Relaxed point defects in Cu2MoS4 (I-42m)

Each is one defect in a periodic cell, named by the atoms that it adds and removes. Nearby atoms may have rearranged, and its site needn't be the most stable one. Unless it was free, the lattice is the bulk crystal's, which may come from another functional.

One S vacancy (Cu16Mo8S31, charge +1, atomic moments summing to 0.8 μB), relaxed in r2SCAN+rVV10:
55
Lattice="-10.7348 0 0 0 -10.7348 0 -5.3674 -5.3674 10.0854" pbc="T T T"
Mo -5.323 -10.737 0.035
Cu -5.353 -8.057 0.01
Cu -8.055 -5.377 0.02
Mo -5.372 -5.375 0.005
Cu -2.643 -10.719 0.12
Mo -10.733 -5.333 0.05
Cu -10.687 -2.651 0.099
S -6.691 -1.312 1.237
S -4.086 -9.428 1.349
S -6.654 -6.669 1.295
S -1.334 -6.672 1.258
S -4.087 -4.085 1.295
S -9.417 -4.091 1.353
S -1.132 -1.157 1.379
S -9.334 -12.112 3.771
S -3.977 -12.134 3.751
S -6.773 -9.352 3.768
S -12.124 -9.337 3.764
S -9.346 -6.773 3.752
S -3.968 -6.763 3.755
S -12.134 -3.971 3.759
S -6.771 -3.963 3.76
Cu -10.737 -13.41 5.039
Cu -5.371 -13.418 5.047
Mo -2.685 -13.418 5.045
Cu -2.688 -10.737 5.039
Mo -8.054 -8.054 5.048
Cu -5.371 -8.052 5.032
Mo -2.687 -8.054 5.049
Cu -13.421 -5.371 5.05
Cu -8.062 -5.37 5.033
Mo -8.053 -13.419 5.055
Cu -8.05 -10.736 5.081
Cu -10.736 -8.053 5.058
S -12.134 -12.127 6.332
S -3.982 -9.346 6.326
S -12.139 -6.766 6.349
S -6.76 -6.754 6.321
S -9.351 -3.978 6.326
S -3.975 -3.971 6.333
S -6.76 -12.14 6.356
S -9.336 -9.327 6.357
S -6.703 -14.895 8.745
S -14.887 -6.684 8.728
S -11.958 -14.844 8.757
S -14.85 -12 8.799
S -9.449 -12.018 8.796
S -12.029 -9.46 8.795
S -6.628 -9.373 8.864
S -9.362 -6.653 8.879
Cu -13.265 -5.627 9.749
Cu -5.655 -13.281 9.797
Mo -5.336 -5.34 10.011
Cu -8.053 -10.702 10.066
Cu -10.722 -8.059 10.072

One Cu vacancy (Cu15Mo8S32, charge -1), loosely relaxed in r2SCAN+rVV10:
55
Lattice="-10.7348 0 0 0 -10.7348 0 -5.3674 -5.3674 10.0854" pbc="T T T"
Cu -8.057 -10.735 0.012
Mo -5.37 -10.734 0.003
Mo 0 -10.684 0.001
Cu -5.37 -8.049 0
Mo -5.366 -5.363 0.001
Cu -2.677 -5.35 0.008
Cu -5.372 -2.682 0.001
Cu -0.002 -2.681 -0.001
S -9.443 -9.441 1.258
S -4.079 -9.446 1.287
S -6.659 -6.649 1.284
S -1.294 -6.641 1.263
S -9.451 -4.081 1.289
S -4.084 -4.069 1.291
S -6.654 -1.29 1.292
S -1.28 -1.276 1.293
S -9.333 -6.766 3.743
S -3.97 -6.765 3.748
S -9.333 -12.134 3.751
S -3.97 -12.134 3.754
S -12.131 -9.337 3.752
S -6.762 -9.339 3.753
S -12.133 -3.972 3.762
S -6.764 -3.972 3.761
Cu -10.733 -13.416 5.044
Mo -8.05 -13.419 5.048
Cu -5.366 -13.419 5.047
Cu -8.049 -10.737 5.043
Cu -2.683 -10.736 5.042
Mo -8.049 -8.051 5.039
Cu -5.366 -8.051 5.041
Mo -2.682 -8.053 5.04
Cu -10.732 -8.048 5.037
Cu -8.056 -5.37 5.043
Cu -2.69 -5.369 5.044
Mo -13.417 -2.686 5.049
S -12.128 -12.129 6.334
S -6.761 -12.132 6.337
S -9.339 -9.339 6.328
S -3.969 -9.34 6.33
S -12.128 -6.763 6.328
S -6.764 -6.764 6.329
S -9.34 -3.972 6.335
S -3.971 -3.972 6.338
S -12.026 -14.814 8.799
S -6.663 -14.812 8.826
S -14.805 -12.016 8.828
S -9.443 -12.017 8.807
S -6.643 -9.451 8.786
S -12.014 -9.44 8.789
S -9.454 -6.654 8.8
S -14.825 -6.641 8.795
Mo -16.099 -10.777 10.083
Cu -13.418 -10.722 10.072
Cu -8.047 -5.37 10.077

One Mo vacancy (Cu16Mo7S32, charge -6), loosely relaxed in r2SCAN+rVV10:
55
Lattice="-10.7348 0 0 0 -10.7348 0 -5.3674 -5.3674 10.0854" pbc="T T T"
Mo -5.376 -10.734 0
Cu -2.461 -10.73 0.006
Cu -0.007 -8.279 0.009
Cu -5.376 -8.063 0.002
Cu -8.068 -5.362 0.003
Mo -5.372 -5.369 0.023
Mo -0.004 -5.358 0.001
Cu -5.378 -2.673 0.003
S -9.478 -4.005 1.24
S -6.73 -1.257 1.238
S -4.041 -9.474 1.262
S -9.25 -9.247 1.349
S -6.691 -6.682 1.279
S -1.265 -6.692 1.263
S -4.059 -4.051 1.278
S -1.479 -1.477 1.348
S -6.771 -3.968 3.65
S -3.889 -12.2 3.745
S -9.434 -12.037 3.739
S -12.049 -9.423 3.707
S -9.274 -6.844 3.747
S -3.969 -6.76 3.699
S -6.794 -9.296 3.792
S -12.175 -3.943 3.794
Mo -2.644 -8.091 4.927
Mo -8.083 -2.653 4.918
Cu -13.39 -10.759 5.04
Cu -10.713 -8.083 5.04
Cu -8.014 -5.353 4.997
Cu -5.381 -2.73 4.995
Cu -10.754 -13.392 5.059
Cu -8.079 -10.718 5.058
Cu -5.336 -8.018 5.059
Cu -2.715 -5.399 5.069
Mo -13.447 -13.459 5.169
Mo -8.012 -8.024 5.167
S -6.793 -12.192 6.298
S -3.905 -9.288 6.333
S -12.181 -6.834 6.336
S -9.279 -3.936 6.304
S -12.123 -12.126 6.405
S -9.344 -9.348 6.404
S -6.677 -6.666 6.358
S -4.069 -4.057 6.364
S -6.802 -14.668 8.739
S -14.638 -6.829 8.691
S -12.086 -14.835 8.846
S -14.846 -12.046 8.822
S -9.439 -12.034 8.825
S -12.035 -9.44 8.819
S -6.636 -9.379 8.847
S -9.424 -6.63 8.823
Cu -8.043 -10.727 10.084
Cu -16.091 -7.761 10.077
Cu -13.709 -5.375 10.078

One Mo vacancy (Cu16Mo7S32, charge -4), loosely relaxed in r2SCAN+rVV10:
55
Lattice="-10.7348 0 0 0 -10.7348 0 -5.3674 -5.3674 10.0854" pbc="T T T"
Mo -5.322 -10.743 0.044
Cu -5.379 -8.069 0.062
Mo -10.733 -5.42 0.054
Cu -8.06 -5.422 0.093
Mo -5.366 -5.375 0.069
Cu -2.675 -5.382 0.056
Cu -5.306 -2.681 0.082
S -9.944 -10.027 1.002
S -0.716 -0.8 1.004
S -3.987 -9.445 1.27
S -1.295 -6.758 1.276
S -6.658 -6.691 1.36
S -9.474 -4.14 1.371
S -4.04 -4.085 1.352
S -6.599 -1.271 1.358
S -9.46 -12.004 3.706
S -12.066 -9.404 3.707
S -4.027 -6.704 3.685
S -6.78 -3.949 3.72
S -4.013 -12.105 3.802
S -6.782 -9.306 3.801
S -9.351 -6.732 3.79
S -12.168 -3.934 3.784
Mo -8.124 -13.345 4.926
Mo -2.678 -8.049 4.863
Cu -10.791 -13.348 5.044
Cu -2.74 -5.358 5.049
Cu -5.415 -13.419 5.078
Mo -2.731 -13.406 5.088
Cu -13.425 -10.717 5.065
Cu -8.114 -10.681 5.052
Cu -10.742 -8.05 5.053
Mo -8.054 -8.004 5.091
Cu -5.37 -7.983 5.062
Cu -8.055 -5.317 5.066
S -6.879 -12.157 6.341
S -3.892 -9.199 6.336
S -12.242 -6.826 6.318
S -9.323 -3.858 6.331
S -12.178 -12.113 6.388
S -9.35 -9.291 6.389
S -6.759 -6.699 6.364
S -4.022 -3.978 6.363
S -6.944 -14.53 8.454
S -14.223 -7.257 8.73
S -12.083 -14.854 8.904
S -14.82 -12.121 8.892
S -9.457 -12.03 8.853
S -12.048 -9.425 8.919
S -6.622 -9.397 8.912
S -9.353 -6.65 8.88
Cu -7.88 -15.937 9.944
Cu -5.536 -13.597 9.945
Cu -15.905 -7.996 10.032
Cu -13.484 -5.573 10.033

One Mo vacancy (Cu16Mo7S32, charge -2), relaxed in r2SCAN+rVV10:
55
Lattice="-10.7348 0 0 0 -10.7348 0 -5.3674 -5.3674 10.0854" pbc="T T T"
Cu -8.269 -10.715 0.012
Mo -5.382 -10.736 0.005
Cu -2.489 -10.728 0.007
Cu -0.013 -8.256 0.005
Cu -5.379 -8.058 0.007
Mo -10.735 -5.355 0.004
Mo -5.371 -5.366 0.01
Cu -2.68 -5.36 0
Cu -0.013 -2.471 0.003
S -4.003 -9.454 1.224
S -1.285 -6.728 1.224
S -9.448 -3.974 1.21
S -6.761 -1.287 1.213
S -6.661 -6.65 1.3
S -4.083 -4.075 1.296
S -11.491 -11.488 1.496
S -9.99 -9.979 1.494
S -3.962 -12.106 3.712
S -6.769 -9.38 3.716
S -9.362 -6.768 3.72
S -12.088 -3.963 3.713
S -9.289 -12.182 3.786
S -12.162 -9.311 3.793
S -3.969 -6.767 3.759
S -6.749 -3.984 3.781
Cu -5.34 -13.395 5.026
Mo -8.066 -8.08 4.989
Cu -5.377 -8.089 5.011
Cu -13.382 -5.356 5.007
Cu -8.069 -5.392 5.033
Mo -2.654 -2.667 4.986
Mo -8.021 -13.447 5.103
Cu -8.026 -10.76 5.061
Cu -2.707 -10.726 5.056
Mo -13.432 -8.04 5.084
Cu -10.746 -8.031 5.054
Cu -10.71 -2.71 5.063
S -12.121 -12.127 6.313
S -9.344 -9.35 6.312
S -6.789 -6.815 6.288
S -3.922 -3.943 6.284
S -6.721 -12.133 6.365
S -3.998 -9.342 6.358
S -12.129 -6.735 6.352
S -9.334 -4.01 6.369
S -4.647 -6.094 8.577
S -6.142 -4.6 8.601
S -9.458 -12.017 8.803
S -12.017 -9.454 8.79
S -12.129 -14.812 8.879
S -14.826 -12.103 8.876
S -6.658 -9.349 8.871
S -9.37 -6.644 8.874
Cu -13.427 -10.731 10.083
Cu -10.742 -8.044 10.083

One Mo vacancy (Cu16Mo7S32, charge -5, atomic moments summing to 0.6 μB), loosely relaxed in r2SCAN+rVV10:
55
Lattice="-10.7348 0 0 0 -10.7348 0 -5.3674 -5.3674 10.0854" pbc="T T T"
Cu -8.305 -10.728 -0.001
Mo -5.382 -10.732 0.006
Cu -2.471 -10.732 -0.001
Cu -10.733 -8.264 0.007
Cu -5.37 -8.058 0
Cu -8.063 -5.358 0.009
Mo -5.371 -5.368 0.029
Mo -0.007 -5.351 0.006
Cu -5.38 -2.677 0.003
Cu -0.007 -2.429 0.004
S -4.042 -9.468 1.26
S -9.263 -9.251 1.334
S -6.682 -6.681 1.282
S -1.27 -6.693 1.259
S -4.057 -4.055 1.279
S -9.471 -4.019 1.261
S -1.481 -1.461 1.333
S -6.716 -1.267 1.258
S -9.389 -12.081 3.741
S -3.955 -6.776 3.739
S -6.759 -3.978 3.715
S -3.949 -12.172 3.763
S -12.093 -9.381 3.754
S -6.769 -9.316 3.778
S -9.303 -6.791 3.762
S -12.154 -3.969 3.781
Cu -10.748 -13.406 5.035
Cu -13.409 -10.758 5.031
Cu -8.067 -10.724 5.035
Mo -13.394 -8.078 5.028
Cu -10.715 -8.07 5.031
Cu -5.345 -8.043 5.042
Cu -8.026 -5.362 5.023
Mo -8.068 -2.667 4.986
Cu -5.37 -2.722 5.029
Mo -13.437 -13.451 5.11
Mo -8.02 -8.033 5.11
Cu -2.688 -5.39 5.051
S -6.76 -12.134 6.289
S -3.968 -9.364 6.312
S -12.106 -6.774 6.314
S -6.697 -6.704 6.334
S -9.336 -3.972 6.292
S -4.024 -4.04 6.343
S -12.117 -12.124 6.353
S -9.344 -9.354 6.355
S -6.637 -14.828 8.745
S -14.842 -6.628 8.737
S -12.058 -14.826 8.827
S -14.84 -12.023 8.826
S -9.451 -12.023 8.811
S -12.031 -9.445 8.813
S -6.647 -9.407 8.83
S -9.444 -6.633 8.825
Cu -8.048 -10.735 10.081

One Mo vacancy (Cu16Mo7S32, charge -3, atomic moments summing to 0.7 μB), loosely relaxed in r2SCAN+rVV10:
55
Lattice="-10.7348 0 0 0 -10.7348 0 -5.3674 -5.3674 10.0854" pbc="T T T"
Cu -5.38 -8.078 0.041
Cu -2.672 -5.39 0.032
Cu -8.113 -0.198 0.002
Mo -5.322 -10.754 0.052
Mo -10.727 -5.418 0.065
Cu -8.048 -5.414 0.075
Mo -5.358 -5.387 0.055
Cu -5.304 -2.699 0.067
S -9.991 -10.025 0.943
S -0.715 -0.758 0.945
S -3.996 -9.441 1.268
S -6.65 -6.694 1.347
S -1.307 -6.748 1.278
S -4.04 -4.103 1.342
S -9.449 -4.137 1.366
S -6.595 -1.3 1.356
S -9.428 -12.022 3.708
S -12.095 -9.39 3.722
S -4.012 -6.715 3.717
S -6.776 -3.956 3.731
S -4.006 -12.113 3.806
S -6.781 -9.299 3.805
S -9.353 -6.737 3.797
S -12.156 -3.929 3.791
Mo -8.107 -13.355 4.947
Mo -2.683 -8.049 4.92
Cu -10.779 -13.327 5.044
Cu -5.405 -13.43 5.081
Mo -2.724 -13.41 5.093
Cu -8.115 -10.682 5.05
Cu -2.699 -10.72 5.071
Cu -10.744 -8.061 5.05
Mo -8.054 -8.004 5.097
Cu -5.371 -7.984 5.082
Cu -2.717 -5.362 5.061
Cu -8.054 -5.319 5.07
S -6.859 -12.134 6.323
S -12.213 -6.822 6.333
S -9.34 -3.865 6.315
S -12.175 -12.112 6.389
S -9.35 -9.297 6.387
S -3.911 -9.228 6.352
S -6.763 -6.702 6.374
S -4.01 -3.985 6.367
S -6.917 -14.56 8.451
S -14.333 -7.136 8.718
S -9.454 -12.041 8.837
S -12.079 -14.871 8.903
S -14.824 -12.106 8.886
S -12.026 -9.445 8.892
S -6.609 -9.404 8.908
S -9.364 -6.654 8.872
Cu -7.908 -15.918 9.928
Cu -5.574 -13.565 9.933
Cu -15.904 -7.996 10.078

One Mo vacancy (Cu16Mo7S32, charge -1, atomic moments summing to 0.7 μB), relaxed in r2SCAN+rVV10:
55
Lattice="-10.7348 0 0 0 -10.7348 0 -5.3674 -5.3674 10.0854" pbc="T T T"
Cu -8.261 -10.714 0.004
Mo -5.378 -10.732 0.001
Cu -2.498 -10.729 0.01
Cu -0.015 -8.247 0.007
Cu -5.378 -8.055 0.006
Cu -8.06 -5.363 -0.001
Mo -5.372 -5.365 0.004
Cu -2.682 -5.361 0
Mo -0.003 -5.359 0.001
Cu -5.376 -2.677 -0.001
Cu -0.015 -2.477 0.003
S -4.008 -9.458 1.229
S -1.281 -6.727 1.228
S -9.461 -3.982 1.218
S -6.756 -1.274 1.218
S -6.655 -6.645 1.301
S -4.089 -4.08 1.297
S -11.473 -11.474 1.476
S -10.001 -9.997 1.472
S -3.958 -12.104 3.708
S -6.77 -9.386 3.718
S -9.364 -6.772 3.715
S -12.081 -3.963 3.716
S -9.285 -12.185 3.803
S -12.169 -9.304 3.801
S -3.969 -6.767 3.76
S -6.75 -3.984 3.781
Cu -5.337 -13.393 5.019
Mo -8.071 -8.085 4.983
Cu -5.379 -8.09 5.008
Cu -13.381 -5.353 5.004
Cu -8.071 -5.395 5.027
Mo -13.384 -2.663 4.98
Mo -8.016 -13.452 5.11
Cu -8.021 -10.763 5.07
Cu -2.711 -10.723 5.06
Mo -13.437 -8.034 5.093
Cu -10.749 -8.027 5.057
Cu -10.707 -2.714 5.072
S -12.122 -12.126 6.313
S -9.345 -9.349 6.312
S -6.796 -6.82 6.277
S -3.918 -3.937 6.274
S -6.715 -12.139 6.369
S -4.002 -9.338 6.362
S -12.132 -6.731 6.357
S -9.328 -4.015 6.372
S -4.662 -6.078 8.61
S -6.133 -4.612 8.618
S -9.459 -12.016 8.797
S -12.019 -9.453 8.786
S -12.118 -14.818 8.863
S -14.832 -12.105 8.872
S -6.65 -9.355 8.861
S -9.371 -6.639 8.869

One interstitial S atom (Cu16Mo8S33, charge -2), loosely relaxed in r2SCAN+rVV10:
57
Lattice="-10.7348 0 0 0 -10.7348 0 -5.3674 -5.3674 10.0854" pbc="T T T"
Cu -2.785 -5.409 0.049
Cu -10.682 -2.588 0.045
Mo -10.827 -5.277 0.251
S -9.337 -9.295 1.055
S -6.819 -6.76 1.059
S -4.105 -9.399 1.235
S -6.7 -1.269 1.237
S -1.355 -6.842 1.278
S -4.364 -4.194 1.297
S -9.259 -4.015 1.28
S -1.176 -1.009 1.29
S -1.542 -3.83 2.024
S -3.733 -12.365 3.702
S -6.815 -9.284 3.662
S -9.342 -12.151 3.774
S -12.116 -9.37 3.754
S -3.948 -6.759 3.769
S -9.374 -6.727 3.79
S -6.728 -3.982 3.754
S -12.005 -4.09 4.088
Mo -7.982 -13.399 5.043
Cu -2.675 -10.808 4.989
Cu -8.032 -10.715 4.972
Cu -5.386 -8.064 4.969
Mo -2.702 -8.119 5.042
Mo -8.063 -8.039 5.035
Cu -5.291 -2.687 4.989
Cu -10.741 -8.077 5.061
Cu -8.02 -5.361 5.057
Cu -13.482 -5.457 5.243
Cu -10.644 -13.347 5.253
Mo -13.332 -13.502 5.37
S -6.666 -12.064 6.243
S -4.04 -9.435 6.239
S -9.322 -9.365 6.315
S -6.738 -6.781 6.314
S -12.168 -6.889 6.41
S -9.212 -3.937 6.408
S -12.058 -12.003 6.461
S -4.096 -4.048 6.454
S -11.93 -14.913 8.64
S -15.083 -11.755 8.639
S -6.681 -14.748 8.676
S -9.448 -12.02 8.717
S -12.086 -9.418 8.676
S -14.82 -6.659 8.707
S -6.726 -9.374 8.931
S -9.37 -6.73 8.869
Mo -5.317 -15.978 9.949
Cu -10.746 -13.454 9.93
Cu -5.394 -13.306 9.907
Cu -13.533 -10.703 9.901
Cu -13.384 -5.375 9.926
Mo -10.864 -10.784 9.954
Cu -8.021 -15.997 10.059
Cu -10.834 -8.082 10.062
Mo -10.706 -5.399 10.053

One interstitial S atom (Cu16Mo8S33, charge -1, atomic moments summing to 0.8 μB), loosely relaxed in r2SCAN+rVV10:
57
Lattice="-10.7348 0 0 0 -10.7348 0 -5.3674 -5.3674 10.0854" pbc="T T T"
Cu -2.78 -5.427 0.058
Cu -10.664 -2.59 0.06
Mo -10.81 -5.291 0.187
S -9.339 -9.299 1.052
S -6.811 -6.756 1.057
S -4.102 -9.408 1.241
S -6.686 -1.273 1.247
S -1.329 -6.827 1.258
S -4.355 -4.199 1.3
S -9.269 -4.043 1.258
S -1.166 -1.013 1.295
S -1.551 -3.814 2.114
S -6.804 -9.291 3.676
S -3.794 -12.312 3.754
S -9.336 -12.133 3.757
S -12.113 -9.367 3.756
S -3.962 -6.763 3.755
S -9.379 -6.73 3.787
S -6.739 -3.992 3.753
S -11.973 -4.118 4.093
Mo -7.995 -13.4 5.028
Cu -13.394 -10.787 5.007
Cu -8.029 -10.714 4.989
Cu -5.385 -8.062 4.987
Mo -2.703 -8.108 5.029
Mo -8.064 -8.039 5.025
Cu -5.316 -2.718 5.006
Cu -10.746 -8.07 5.07
Cu -8.04 -5.359 5.064
Cu -10.653 -13.301 5.21
Cu -2.786 -5.448 5.203
Mo -13.358 -13.477 5.329
S -6.686 -12.083 6.253
S -9.315 -9.352 6.321
S -4.024 -9.412 6.253
S -6.754 -6.783 6.318
S -12.181 -6.863 6.392
S -4.077 -4.045 6.448
S -9.241 -3.921 6.39
S -12.064 -12.018 6.452
S -11.925 -14.921 8.645
S -15.057 -11.783 8.624
S -6.678 -14.764 8.668
S -9.438 -12.028 8.726
S -12.07 -9.423 8.667
S -14.81 -6.669 8.719
S -9.369 -6.729 8.867
S -6.745 -9.351 8.978
Mo -5.312 -15.985 9.946
Cu -10.742 -13.461 9.938
Cu -5.392 -13.32 9.891
Cu -13.517 -10.71 9.883
Cu -13.375 -5.38 9.941
Mo -10.855 -10.788 9.95
Cu -8.017 -16.002 10.064
Cu -10.828 -8.087 10.062
Mo -10.699 -5.405 10.055

One interstitial Mo atom (Cu16Mo9S32, charge +4), loosely relaxed in r2SCAN+rVV10:
57
Lattice="-10.7348 0 0 0 -10.7348 0 -5.3674 -5.3674 10.0854" pbc="T T T"
Mo -10.715 -10.702 0.007
Mo -5.399 -5.385 0.004
Cu -2.661 -5.369 0.01
Cu -10.735 -2.704 0.016
S -9.428 -9.405 1.242
S -6.697 -6.671 1.239
S -4.087 -9.437 1.263
S -1.275 -6.663 1.271
S -9.441 -4.089 1.276
S -4.075 -4.051 1.321
S -6.664 -1.278 1.263
S -1.32 -1.29 1.32
Mo -2.636 -2.732 2.452
S -9.337 -12.105 3.735
S -12.097 -9.343 3.732
S -9.338 -6.771 3.749
S -4.003 -6.767 3.738
S -6.763 -4.013 3.737
S -3.963 -12.143 3.795
S -6.761 -9.345 3.752
S -12.09 -4.017 3.868
Cu -8.045 -10.742 5.044
Mo -8.048 -8.06 5.041
Cu -5.366 -8.064 5.045
Mo -2.683 -8.059 4.997
Mo -8.047 -2.69 4.999
Cu -10.689 -13.33 5.089
Cu -13.321 -10.71 5.051
Cu -10.731 -8.053 5.052
Cu -8.059 -5.379 5.055
Cu -2.779 -5.413 5.094
Cu -5.398 -2.786 5.056
Mo -13.412 -13.427 5.245
S -6.752 -12.159 6.302
S -3.946 -9.355 6.301
S -9.335 -9.345 6.334
S -12.144 -6.76 6.306
S -6.763 -6.773 6.335
S -9.346 -3.962 6.31
S -12.086 -12.077 6.387
S -4.028 -4.014 6.391
S -12.034 -14.796 8.766
S -6.641 -14.838 8.786
S -14.812 -12.015 8.76
S -9.442 -11.992 8.827
S -11.995 -9.456 8.782
S -6.648 -9.45 8.76
S -14.84 -6.658 8.833
S -9.466 -6.637 8.75
Cu -5.357 -13.409 10.038
Cu -13.423 -10.73 10.041
Cu -13.42 -16.083 10.058
Cu -8.079 -16.079 10.055
Cu -10.746 -13.412 10.059
Mo -5.36 -10.738 10.059
Cu -10.757 -8.024 10.055
Mo -10.748 -5.352 10.052

One interstitial Mo atom (Cu16Mo9S32, charge +2, atomic moments summing to 1.8 μB), loosely relaxed in r2SCAN+rVV10:
57
Lattice="-10.7348 0 0 0 -10.7348 0 -5.3674 -5.3674 10.0854" pbc="T T T"
Mo -5.473 -10.625 0.083
Mo -10.614 -5.483 0.085
Cu -8.152 -10.803 0.181
Cu -10.778 -8.163 0.196
Cu -5.326 -7.939 0.18
Cu -7.932 -5.329 0.178
S -3.766 -3.768 0.688
S -1.593 -1.592 0.684
S -4.016 -9.45 1.288
S -1.336 -6.643 1.305
S -9.444 -4.026 1.293
S -6.633 -1.356 1.293
S -9.739 -9.759 1.444
S -6.345 -6.349 1.448
S -9.324 -12.069 3.849
S -3.994 -12.122 3.776
S -12.151 -3.954 3.753
S -12.073 -9.322 3.859
S -4.035 -6.779 3.861
S -6.788 -4.04 3.874
S -6.772 -9.315 4.038
S -9.306 -6.798 4.017
Cu -10.751 -13.395 5.048
Mo -8.062 -13.422 5.11
Mo -2.695 -13.411 5.051
Cu -13.411 -10.737 5.065
Mo -13.41 -8.045 5.109
Cu -2.705 -5.355 5.057
Cu -5.371 -2.708 5.078
Cu -10.743 -8.069 5.249
Cu -8.069 -10.753 5.251
Mo -8.044 -8.055 5.336
Cu -5.344 -8.029 5.279
Cu -8.051 -5.36 5.268
S -6.743 -12.192 6.413
S -12.145 -12.135 6.355
S -3.9 -9.362 6.42
S -12.171 -6.711 6.39
S -3.961 -3.96 6.366
S -9.398 -3.917 6.397
S -9.338 -9.343 6.71
S -6.761 -6.758 6.716
Mo -8.05 -8.051 8.417
S -6.316 -9.785 8.468
S -9.78 -6.316 8.46
S -6.591 -14.706 8.709
S -9.494 -12.119 8.713
S -12.118 -9.509 8.7
S -14.715 -6.608 8.705
S -12.212 -14.633 9.104
S -14.618 -12.223 9.12
Cu -7.921 -10.865 9.783
Cu -5.233 -8.177 9.776
Cu -10.861 -7.932 9.76
Cu -8.169 -5.231 9.763
Mo -10.625 -10.631 9.92
Mo -5.464 -5.471 9.916

One interstitial Mo atom (Cu16Mo9S32, charge +3, atomic moments summing to 0.9 μB), loosely relaxed in r2SCAN+rVV10:
57
Lattice="-10.7348 0 0 0 -10.7348 0 -5.3674 -5.3674 10.0854" pbc="T T T"
Mo -5.462 -10.632 0.068
Mo -10.62 -5.481 0.065
Cu -8.141 -10.806 0.179
Cu -10.792 -8.158 0.19
Cu -5.309 -7.946 0.177
Cu -7.938 -5.331 0.179
S -3.761 -3.765 0.688
S -1.594 -1.598 0.692
S -3.988 -9.475 1.259
S -1.366 -6.619 1.266
S -9.467 -4.012 1.265
S -6.608 -1.381 1.258
S -9.73 -9.747 1.439
S -6.35 -6.363 1.446
S -3.998 -12.123 3.767
S -12.153 -3.955 3.757
S -9.326 -12.068 3.855
S -12.068 -9.312 3.869
S -4.037 -6.784 3.865
S -6.795 -4.044 3.88
S -6.786 -9.304 4.069
S -9.292 -6.796 4.051
Mo -2.701 -13.409 5.049
Cu -10.756 -13.393 5.056
Mo -8.066 -13.423 5.116
Cu -13.418 -10.735 5.056
Mo -13.411 -8.043 5.119
Cu -2.708 -5.354 5.062
Cu -5.376 -2.706 5.074
Cu -8.081 -10.753 5.265
Cu -10.741 -8.059 5.27
Cu -5.341 -8.027 5.29
Cu -8.042 -5.356 5.299
Mo -8.042 -8.052 5.374
S -6.746 -12.194 6.419
S -12.155 -12.13 6.354
S -3.898 -9.366 6.427
S -12.177 -6.705 6.401
S -3.967 -3.956 6.365
S -9.404 -3.913 6.408
S -9.332 -9.332 6.748
S -6.764 -6.768 6.76
S -6.324 -9.767 8.426
S -9.758 -6.332 8.424
Mo -8.044 -8.055 8.493
S -6.579 -14.717 8.7
S -9.505 -12.114 8.701
S -12.117 -9.522 8.698
S -14.715 -6.602 8.705
S -12.198 -14.638 9.101
S -14.624 -12.223 9.116
Cu -7.926 -10.826 9.735
Cu -10.825 -7.938 9.726
Cu -8.157 -5.269 9.739
Cu -5.267 -8.174 9.752
Mo -10.632 -10.639 9.924
Mo -5.454 -5.467 9.922

One interstitial Mo atom (Cu16Mo9S32, charge +1, atomic moments summing to 0.9 μB), loosely relaxed in r2SCAN+rVV10:
57
Lattice="-10.7348 0 0 0 -10.7348 0 -5.3674 -5.3674 10.0854" pbc="T T T"
Mo -5.464 -10.631 0.086
Mo -10.623 -5.472 0.077
Cu -8.146 -10.784 0.176
Cu -10.755 -8.153 0.19
Cu -5.337 -7.94 0.178
Cu -7.937 -5.331 0.18
S -3.763 -3.763 0.664
S -1.601 -1.596 0.659
S -4.005 -9.438 1.28
S -1.345 -6.651 1.286
S -9.443 -4.013 1.282
S -6.645 -1.362 1.285
S -9.729 -9.749 1.45
S -6.354 -6.355 1.453
S -12.151 -3.961 3.746
S -3.998 -12.126 3.767
S -9.327 -12.073 3.851
S -12.071 -9.325 3.861
S -4.036 -6.782 3.86
S -6.786 -4.044 3.874
S -9.297 -6.793 4.045
S -6.77 -9.313 4.057
Cu -10.753 -13.405 5.047
Mo -2.698 -13.415 5.041
Mo -8.063 -13.426 5.109
Cu -13.415 -10.742 5.059
Mo -13.411 -8.047 5.108
Cu -2.704 -5.358 5.054
Cu -5.372 -2.709 5.077
Cu -8.083 -10.753 5.262
Cu -10.74 -8.084 5.262
Cu -5.342 -8.015 5.296
Cu -8.023 -5.36 5.294
Mo -8.04 -8.055 5.367
S -12.151 -12.143 6.347
S -6.748 -12.197 6.414
S -3.898 -9.364 6.42
S -12.174 -6.716 6.391
S -3.958 -3.96 6.361
S -9.394 -3.919 6.4
S -9.347 -9.356 6.715
S -6.747 -6.753 6.733
Mo -8.054 -8.054 8.421
S -6.33 -9.772 8.468
S -9.768 -6.33 8.473
S -6.583 -14.698 8.715
S -9.507 -12.122 8.712
S -12.125 -9.511 8.704
S -14.71 -6.598 8.71
S -12.214 -14.625 9.098
S -14.608 -12.22 9.111
Cu -7.929 -10.868 9.764
Cu -5.232 -8.171 9.761
Cu -10.867 -7.936 9.753
Cu -8.164 -5.223 9.752
Mo -10.632 -10.633 9.928
Mo -5.46 -5.464 9.926
